Relaxed structures from a DFT study of the Σ11 (7 7 10)/(1 1 14)[1-10] asymmetric tilt grain boundary in bcc Mo

They can include metastable forms and reference structures, such as a clean host or a free molecule. Learned potentials proposed many of the starting structures, and made any amorphous part.

One form of the boundary (Mo116), relaxed in r2SCAN:
116
Lattice="4.4559 0 0 0 15.6749 -0.0006 0 2.4481 26.4804" pbc="T T T"
Mo 2.228 0 0
Mo 0 9.177 0.253
Mo 2.228 2.698 0.391
Mo 0 11.895 0.724
Mo 2.228 5.395 0.863
Mo 0 14.572 1.164
Mo 2.228 8.061 1.376
Mo 0 1.558 1.511
Mo 2.228 10.765 1.825
Mo 0 4.303 1.954
Mo 2.228 13.506 2.315
Mo 0 6.949 2.452
Mo 2.228 0.457 2.668
Mo 0 9.638 2.885
Mo 2.228 3.182 3.041
Mo 0 12.415 3.416
Mo 2.228 5.825 3.6
Mo 0 2.095 3.998
Mo 0 15.026 4.003
Mo 2.228 8.519 4.128
Mo 2.228 11.31 4.416
Mo 0 4.693 4.693
Mo 0 7.266 5.028
Mo 2.228 13.905 5.138
Mo 2.228 0.868 5.25
Mo 0 10.179 5.443
Mo 2.228 3.715 5.822
Mo 0 12.763 6.347
Mo 0 1.717 6.438
Mo 2.228 6.268 6.668
Mo 2.228 10.508 6.909
Mo 0 8.369 7.21
Mo 0 4.111 7.469
Mo 0 15.15 7.697
Mo 2.228 1.816 7.834
Mo 2.228 12.982 7.97
Mo 0 10.807 8.39
Mo 2.228 8.536 8.625
Mo 0 6.348 8.755
Mo 2.228 4.201 8.985
Mo 0 1.943 9.295
Mo 2.228 15.367 9.349
Mo 0 13.185 9.548
Mo 2.228 10.981 9.91
Mo 0 8.744 10.172
Mo 2.228 6.51 10.335
Mo 0 4.319 10.583
Mo 2.228 2.107 10.834
Mo 0 15.539 10.959
Mo 2.228 13.341 11.167
Mo 0 11.136 11.45
Mo 2.228 8.905 11.688
Mo 0 6.677 11.912
Mo 2.228 4.47 12.139
Mo 0 2.255 12.371
Mo 2.228 15.704 12.522
Mo 0 13.5 12.745
Mo 2.228 11.288 13.009
Mo 0 9.061 13.24
Mo 2.228 6.834 13.471
Mo 0 4.622 13.735
Mo 2.228 2.418 13.959
Mo 0 15.867 14.109
Mo 2.228 13.652 14.341
Mo 0 11.445 14.568
Mo 2.228 9.217 14.793
Mo 0 6.986 15.03
Mo 2.228 4.781 15.314
Mo 0 2.583 15.522
Mo 2.228 16.015 15.646
Mo 0 13.803 15.898
Mo 2.228 11.612 16.146
Mo 0 9.378 16.309
Mo 2.228 7.141 16.571
Mo 0 4.937 16.933
Mo 2.228 2.755 17.131
Mo 0 16.179 17.186
Mo 2.228 13.921 17.495
Mo 0 11.774 17.725
Mo 2.228 9.586 17.856
Mo 0 7.315 18.09
Mo 2.228 5.14 18.51
Mo 2.228 16.306 18.646
Mo 0 2.972 18.783
Mo 0 14.011 19.011
Mo 0 9.753 19.27
Mo 2.228 7.614 19.571
Mo 2.228 11.854 19.813
Mo 0 16.405 20.043
Mo 0 5.359 20.133
Mo 2.228 14.407 20.659
Mo 0 7.943 21.038
Mo 2.228 17.254 21.231
Mo 2.228 4.217 21.343
Mo 0 10.856 21.452
Mo 0 13.429 21.787
Mo 2.228 6.812 22.064
Mo 2.228 9.603 22.353
Mo 0 3.096 22.478
Mo 0 16.027 22.482
Mo 2.228 12.297 22.881
Mo 0 5.707 23.065
Mo 2.228 14.94 23.44
Mo 0 8.484 23.595
Mo 2.228 17.665 23.813
Mo 0 11.174 24.029
Mo 2.228 4.616 24.165
Mo 0 13.82 24.526
Mo 2.228 7.357 24.656
Mo 0 16.564 24.97
Mo 2.228 10.061 25.104
Mo 0 3.55 25.317
Mo 2.228 12.727 25.617
Mo 0 6.227 25.757
Mo 2.228 15.424 26.09
Mo 0 8.945 26.227

One form of the boundary (Mo115), relaxed in r2SCAN:
115
Lattice="4.4559 0 0 0 15.6749 0.0056 -2.2279 3.3409 26.2605" pbc="T T T"
Mo 1.114 4.556 0.122
Mo 3.342 13.807 0.33
Mo 1.114 7.285 0.554
Mo 3.342 0.78 0.807
Mo 1.114 10.016 0.986
Mo 3.342 3.453 1.25
Mo 1.114 12.71 1.463
Mo 3.342 6.15 1.702
Mo 1.114 15.343 1.959
Mo 3.342 8.88 2.081
Mo 1.114 2.335 2.373
Mo 3.342 11.627 2.552
Mo 1.114 5.054 2.768
Mo 3.342 14.258 3.068
Mo 1.114 7.745 3.151
Mo 3.342 1.23 3.492
Mo 1.114 10.522 3.63
Mo 3.342 3.946 3.93
Mo 1.114 13.14 4.239
Mo 3.342 6.646 4.423
Mo 3.342 9.438 4.631
Mo 1.114 15.828 4.757
Mo 1.114 2.843 5.002
Mo 1.114 5.401 5.332
Mo 3.342 12.019 5.332
Mo 1.114 8.363 5.668
Mo 3.342 14.595 5.666
Mo 3.342 1.869 6.136
Mo 1.114 11.004 6.514
Mo 3.342 4.5 7.017
Mo 3.342 8.759 7.116
Mo 1.114 6.631 7.428
Mo 1.114 13.554 7.373
Mo 1.114 2.172 7.618
Mo 3.342 15.679 7.885
Mo 3.342 11.294 8.109
Mo 1.114 9.079 8.573
Mo 3.342 6.773 8.815
Mo 1.114 4.544 8.857
Mo 3.342 2.411 9.127
Mo 1.114 15.826 9.317
Mo 3.342 13.622 9.403
Mo 1.114 11.459 9.653
Mo 3.342 9.231 10.071
Mo 1.114 6.968 10.365
Mo 3.342 4.727 10.467
Mo 1.114 2.547 10.7
Mo 3.342 16.005 10.893
Mo 1.114 13.783 11.009
Mo 3.342 11.597 11.261
Mo 1.114 9.37 11.599
Mo 3.342 7.132 11.864
Mo 1.114 4.912 12.068
Mo 3.342 2.706 12.251
Mo 1.114 16.164 12.421
Mo 3.342 13.952 12.613
Mo 1.114 11.744 12.807
Mo -1.114 9.513 13.13
Mo 1.114 7.281 13.452
Mo -1.114 5.073 13.646
Mo 1.114 2.861 13.839
Mo -1.114 16.319 14.008
Mo 1.114 14.113 14.192
Mo -1.114 11.893 14.395
Mo 1.114 9.655 14.661
Mo -1.114 7.428 14.998
Mo 1.114 5.243 15.25
Mo -1.114 3.02 15.367
Mo 1.114 16.478 15.559
Mo -1.114 14.298 15.792
Mo 1.114 12.057 15.894
Mo -1.114 9.794 16.189
Mo 1.114 7.566 16.607
Mo 1.114 3.199 16.943
Mo -1.114 5.403 16.856
Mo -1.114 16.614 17.133
Mo -1.114 12.252 17.444
Mo 1.114 14.482 17.402
Mo 1.114 9.946 17.687
Mo -1.114 7.731 18.15
Mo -1.114 3.346 18.374
Mo 1.114 16.854 18.641
Mo 1.114 12.395 18.831
Mo 1.114 5.471 18.886
Mo -1.114 10.266 19.144
Mo -1.114 14.526 19.243
Mo 1.114 8.021 19.745
Mo -1.114 17.157 20.123
Mo -1.114 4.43 20.594
Mo 1.114 10.662 20.591
Mo -1.114 7.006 20.928
Mo 1.114 13.624 20.928
Mo 1.114 16.182 21.257
Mo 1.114 3.197 21.502
Mo -1.114 9.587 21.628
Mo -1.114 12.379 21.837
Mo 1.114 5.885 22.02
Mo -1.114 15.079 22.329
Mo 1.114 8.503 22.63
Mo -1.114 17.795 22.767
Mo 1.114 11.28 23.109
Mo -1.114 4.767 23.192
Mo 1.114 13.971 23.491
Mo -1.114 7.398 23.707
Mo 1.114 16.69 23.886
Mo -1.114 10.145 24.179
Mo 1.114 3.682 24.301
Mo -1.114 12.875 24.558
Mo 1.114 6.315 24.797
Mo -1.114 15.572 25.01
Mo 1.114 9.01 25.273
Mo -1.114 18.245 25.452
Mo 1.114 11.74 25.705
Mo -1.114 5.218 25.93
Mo 1.114 14.469 26.137

One form of the boundary (Mo232), relaxed in r2SCAN:
232
Lattice="8.9117 0 -0.0049 0 15.6749 0.0025 2.2447 -5.3842 26.4833" pbc="T T T"
Mo 0 0 0
Mo 4.456 0 0
Mo 2.228 9.177 0.227
Mo 6.684 9.179 0.214
Mo 4.458 2.717 0.464
Mo 8.91 2.716 0.464
Mo 6.684 11.856 0.64
Mo 2.228 11.855 0.666
Mo 4.457 5.395 0.926
Mo 8.911 5.395 0.926
Mo 2.228 14.567 1.11
Mo 6.684 14.575 1.091
Mo 4.445 8.079 1.357
Mo 8.922 8.079 1.357
Mo 2.228 1.602 1.592
Mo 6.684 1.613 1.575
Mo 4.443 10.749 1.803
Mo 8.924 10.749 1.803
Mo 2.228 4.274 2.07
Mo 6.684 4.278 2.064
Mo 4.448 13.436 2.189
Mo 8.919 13.436 2.189
Mo 2.228 6.963 2.484
Mo 6.684 6.955 2.474
Mo 4.456 0.515 2.663
Mo 8.912 0.515 2.663
Mo 6.684 9.649 2.858
Mo 2.228 9.688 2.949
Mo 4.457 3.169 3.159
Mo 8.911 3.169 3.159
Mo 6.684 12.322 3.235
Mo 2.228 12.314 3.35
Mo 4.446 5.841 3.579
Mo 8.923 5.841 3.579
Mo 6.684 -0.577 3.716
Mo 2.228 -0.613 3.754
Mo 4.423 8.576 4.053
Mo 8.945 8.576 4.054
Mo 2.228 2.037 4.32
Mo 6.685 2.047 4.317
Mo 4.444 11.216 4.608
Mo 8.923 11.216 4.609
Mo 4.427 13.993 4.718
Mo 8.941 13.991 4.718
Mo 2.229 4.742 4.824
Mo 6.684 4.743 4.831
Mo 6.684 7.428 5.075
Mo 2.228 7.519 5.118
Mo 4.45 0.919 5.407
Mo 8.918 0.918 5.407
Mo 6.683 9.966 5.418
Mo 4.451 3.499 5.731
Mo 8.918 3.497 5.733
Mo 6.683 12.967 5.707
Mo 2.229 10.109 5.83
Mo 2.229 12.76 5.937
Mo 4.451 6.414 6.181
Mo 8.917 6.414 6.181
Mo 2.228 -0.118 6.566
Mo 6.684 -0.061 6.576
Mo 4.465 9.023 7.082
Mo 8.904 9.023 7.082
Mo 4.501 13.418 7.18
Mo 8.868 13.42 7.179
Mo 2.227 2.451 7.404
Mo 6.687 2.476 7.419
Mo 6.688 11.255 7.468
Mo 2.229 6.726 7.648
Mo 6.684 6.707 7.649
Mo 4.452 4.556 7.948
Mo 8.917 4.558 7.948
Mo 4.461 0.236 8.178
Mo 8.908 0.238 8.179
Mo 2.227 13.664 8.581
Mo 6.686 13.691 8.608
Mo 2.228 9.131 8.729
Mo 4.328 11.324 8.653
Mo 9.044 11.322 8.651
Mo 6.685 9.103 8.827
Mo 4.455 6.98 9.155
Mo 8.914 6.978 9.156
Mo 2.229 4.718 9.366
Mo 6.685 4.717 9.362
Mo 4.452 2.521 9.485
Mo 8.919 2.521 9.485
Mo 2.229 0.366 9.718
Mo 6.685 0.38 9.724
Mo 4.452 -1.867 10.077
Mo 8.918 -1.867 10.077
Mo 2.23 11.547 10.238
Mo 6.686 11.557 10.291
Mo 4.447 9.326 10.397
Mo 8.924 9.326 10.398
Mo 2.23 7.137 10.69
Mo 6.685 7.13 10.701
Mo 4.455 4.911 10.936
Mo 8.915 4.913 10.937
Mo 2.229 2.683 11.072
Mo 6.685 2.685 11.076
Mo 4.456 0.501 11.326
Mo 8.914 0.501 11.328
Mo 2.229 -1.71 11.606
Mo 6.685 -1.717 11.616
Mo 4.447 11.71 11.778
Mo 8.924 11.713 11.781
Mo 2.229 9.487 11.987
Mo 6.685 9.494 11.993
Mo 4.457 7.295 12.259
Mo 8.913 7.294 12.259
Mo 2.229 5.068 12.446
Mo 6.686 5.07 12.447
Mo 4.455 2.851 12.663
Mo 8.915 2.851 12.667
Mo 2.23 0.649 12.895
Mo 6.684 0.652 12.897
Mo 4.458 -1.571 13.131
Mo 8.912 -1.571 13.143
Mo 2.23 11.866 13.342
Mo 6.684 11.866 13.354
Mo 4.458 9.642 13.588
Mo 8.912 9.645 13.591
Mo 2.227 7.444 13.818
Mo 6.687 7.443 13.822
Mo 4.456 5.225 14.038
Mo 8.913 5.227 14.039
Mo 2.229 3.001 14.226
Mo 6.685 3 14.227
Mo 4.457 0.801 14.492
Mo 8.913 0.808 14.498
Mo 2.218 -1.418 14.705
Mo 6.695 -1.415 14.707
Mo 4.457 12.012 14.87
Mo 8.913 12.005 14.88
Mo 2.228 9.794 15.158
Mo 6.686 9.794 15.159
Mo 4.457 7.61 15.409
Mo 8.913 7.611 15.414
Mo 2.227 5.382 15.548
Mo 6.687 5.384 15.549
Mo 4.458 3.165 15.784
Mo 8.912 3.158 15.795
Mo 2.219 0.969 16.087
Mo 6.695 0.969 16.088
Mo 4.456 -1.263 16.195
Mo 8.912 -1.252 16.248
Mo 2.224 12.162 16.408
Mo 6.69 12.162 16.409
Mo 4.457 9.915 16.761
Mo 8.913 9.929 16.768
Mo 2.223 7.774 17
Mo 6.691 7.774 17
Mo 4.457 5.578 17.123
Mo 8.913 5.577 17.119
Mo 2.228 3.317 17.329
Mo 6.687 3.315 17.33
Mo 4.457 1.192 17.659
Mo 2.098 -1.027 17.834
Mo 6.814 -1.029 17.832
Mo 8.914 1.163 17.756
Mo 4.456 -3.396 17.878
Mo 8.915 -3.369 17.904
Mo 2.234 10.057 18.306
Mo 6.681 10.059 18.308
Mo 2.225 5.737 18.537
Mo 6.69 5.739 18.537
Mo 4.458 3.588 18.836
Mo 8.913 3.569 18.837
Mo 4.454 -0.96 19.017
Mo 4.455 7.819 19.067
Mo 8.915 7.844 19.081
Mo 2.274 -3.125 19.307
Mo 6.641 -3.123 19.306
Mo 2.238 1.272 19.403
Mo 6.677 1.272 19.404
Mo 4.458 10.356 19.91
Mo 8.914 10.413 19.92
Mo 2.225 3.881 20.304
Mo 6.691 3.881 20.304
Mo 8.913 -2.465 20.548
Mo 8.913 0.185 20.656
Mo 4.459 -2.672 20.778
Mo 2.224 6.798 20.752
Mo 6.691 6.796 20.754
Mo 4.459 0.329 21.068
Mo 2.224 9.377 21.078
Mo 6.692 9.376 21.078
Mo 8.914 2.775 21.368
Mo 4.458 2.867 21.41
Mo 4.458 5.552 21.654
Mo 8.913 5.553 21.661
Mo 2.201 -3.696 21.767
Mo 6.715 -3.698 21.768
Mo 2.219 -0.921 21.876
Mo 6.698 -0.922 21.878
Mo 4.457 8.247 22.169
Mo 8.914 8.258 22.165
Mo 2.197 1.719 22.431
Mo 6.719 1.719 22.432
Mo 8.914 10.908 22.732
Mo 4.458 10.872 22.769
Mo 2.219 4.454 22.906
Mo 6.696 4.454 22.906
Mo 8.914 -2.019 23.135
Mo 4.459 -2.027 23.25
Mo 2.231 7.126 23.326
Mo 6.685 7.126 23.327
Mo 8.915 0.607 23.537
Mo 4.458 0.646 23.628
Mo 2.23 9.78 23.822
Mo 6.686 9.779 23.822
Mo 4.458 3.339 24.011
Mo 8.914 3.331 24.001
Mo 2.223 -3.141 24.297
Mo 6.694 -3.141 24.297
Mo 4.458 6.017 24.421
Mo 8.914 6.021 24.415
Mo 2.218 -0.454 24.682
Mo 6.699 -0.454 24.682
Mo 4.458 8.682 24.91
Mo 8.914 8.693 24.894
Mo 2.22 2.216 25.129
Mo 6.697 2.216 25.129
Mo 4.458 -4.28 25.394
Mo 8.914 -4.272 25.375
Mo 2.231 4.9 25.559
Mo 6.685 4.9 25.559
Mo 4.458 -1.562 25.846
Mo 8.914 -1.56 25.819
Mo 2.232 7.578 26.021
Mo 6.684 7.578 26.022
Mo 4.458 1.116 26.271
Mo 8.914 1.118 26.258

One form of the boundary (Mo120), relaxed in r2SCAN:
120
Lattice="4.4559 0 0 0 15.6749 -0.0135 0 1.8113 27.3894" pbc="T T T"
Mo 3.342 12.469 0.021
Mo 1.114 5.955 0.394
Mo 3.342 15.141 0.563
Mo 1.114 8.629 0.767
Mo 3.342 2.108 1.088
Mo 1.114 11.313 1.113
Mo 3.342 4.811 1.507
Mo 1.114 14.074 1.629
Mo 3.342 7.557 1.941
Mo 1.114 1.029 2.239
Mo 3.342 10.187 2.254
Mo 1.114 3.671 2.609
Mo 3.342 12.939 2.674
Mo 1.114 6.446 3.042
Mo 3.342 15.617 3.349
Mo 1.114 9.072 3.602
Mo 1.114 11.819 3.566
Mo 3.342 2.509 3.953
Mo 3.342 5.336 4.026
Mo 1.114 14.484 4.373
Mo 3.342 7.924 4.739
Mo 3.342 10.541 4.814
Mo 1.114 4.089 5.113
Mo 1.114 1.38 5.17
Mo 3.342 13.315 5.351
Mo 1.114 6.75 5.875
Mo 1.114 11.365 5.981
Mo 3.342 15.854 6.34
Mo 3.342 4.546 6.464
Mo 1.114 13.755 7.004
Mo 1.114 9.126 7.221
Mo 3.342 11.453 7.373
Mo 3.342 6.974 7.496
Mo 1.114 4.746 7.849
Mo 3.342 2.462 7.867
Mo 1.114 16.061 8.094
Mo 3.342 13.856 8.489
Mo 1.114 11.584 8.817
Mo 3.342 9.325 8.866
Mo 1.114 7.146 9.05
Mo 3.342 4.921 9.381
Mo 1.114 2.704 9.495
Mo 3.342 16.201 9.707
Mo 1.114 13.996 10.04
Mo 3.342 11.763 10.328
Mo 1.114 9.507 10.462
Mo 3.342 7.297 10.645
Mo 1.114 5.089 10.887
Mo 3.342 2.853 11.08
Mo 1.114 16.34 11.311
Mo 3.342 14.138 11.591
Mo 1.114 11.906 11.848
Mo 3.342 9.673 12.018
Mo 1.114 7.458 12.221
Mo 3.342 5.239 12.447
Mo 1.114 3.016 12.649
Mo 3.342 16.496 12.903
Mo 1.114 14.292 13.158
Mo 3.342 12.067 13.401
Mo 1.114 9.842 13.603
Mo 3.342 7.621 13.788
Mo 1.114 5.396 13.99
Mo 3.342 3.171 14.233
Mo 1.114 0.967 14.488
Mo 3.342 14.447 14.742
Mo 1.114 12.224 14.944
Mo 3.342 10.004 15.17
Mo 1.114 7.79 15.373
Mo 3.342 5.557 15.543
Mo 1.114 3.324 15.8
Mo 3.342 1.122 16.08
Mo 1.114 14.61 16.311
Mo 3.342 12.374 16.504
Mo 1.114 10.166 16.746
Mo 3.342 7.956 16.929
Mo 1.114 5.7 17.063
Mo 3.342 3.466 17.351
Mo 1.114 1.262 17.684
Mo 3.342 14.759 17.896
Mo 1.114 12.541 18.01
Mo 3.342 10.317 18.341
Mo 1.114 8.138 18.525
Mo 3.342 5.878 18.574
Mo 1.114 3.607 18.902
Mo 3.342 1.401 19.297
Mo 3.342 12.716 19.542
Mo 1.114 15 19.524
Mo 1.114 10.489 19.895
Mo 1.114 6.01 20.018
Mo 3.342 8.337 20.17
Mo 3.342 3.707 20.387
Mo 1.114 12.917 20.927
Mo 1.114 1.609 21.051
Mo 3.342 6.097 21.41
Mo 3.342 10.712 21.516
Mo 1.114 4.148 22.04
Mo 3.342 16.083 22.221
Mo 3.342 13.373 22.278
Mo 1.114 6.922 22.577
Mo 1.114 9.539 22.652
Mo 3.342 2.979 23.018
Mo 1.114 12.127 23.365
Mo 1.114 14.954 23.438
Mo 3.342 5.644 23.825
Mo 3.342 8.39 23.789
Mo 1.114 1.846 24.042
Mo 3.342 11.017 24.349
Mo 1.114 4.523 24.717
Mo 3.342 13.792 24.782
Mo 1.114 7.276 25.137
Mo 3.342 16.433 25.152
Mo 1.114 9.906 25.45
Mo 3.342 3.388 25.762
Mo 1.114 12.652 25.884
Mo 3.342 6.15 26.278
Mo 1.114 15.355 26.303
Mo 3.342 8.834 26.624
Mo 1.114 2.322 26.828
Mo 3.342 11.508 26.997
Mo 1.114 4.994 27.37
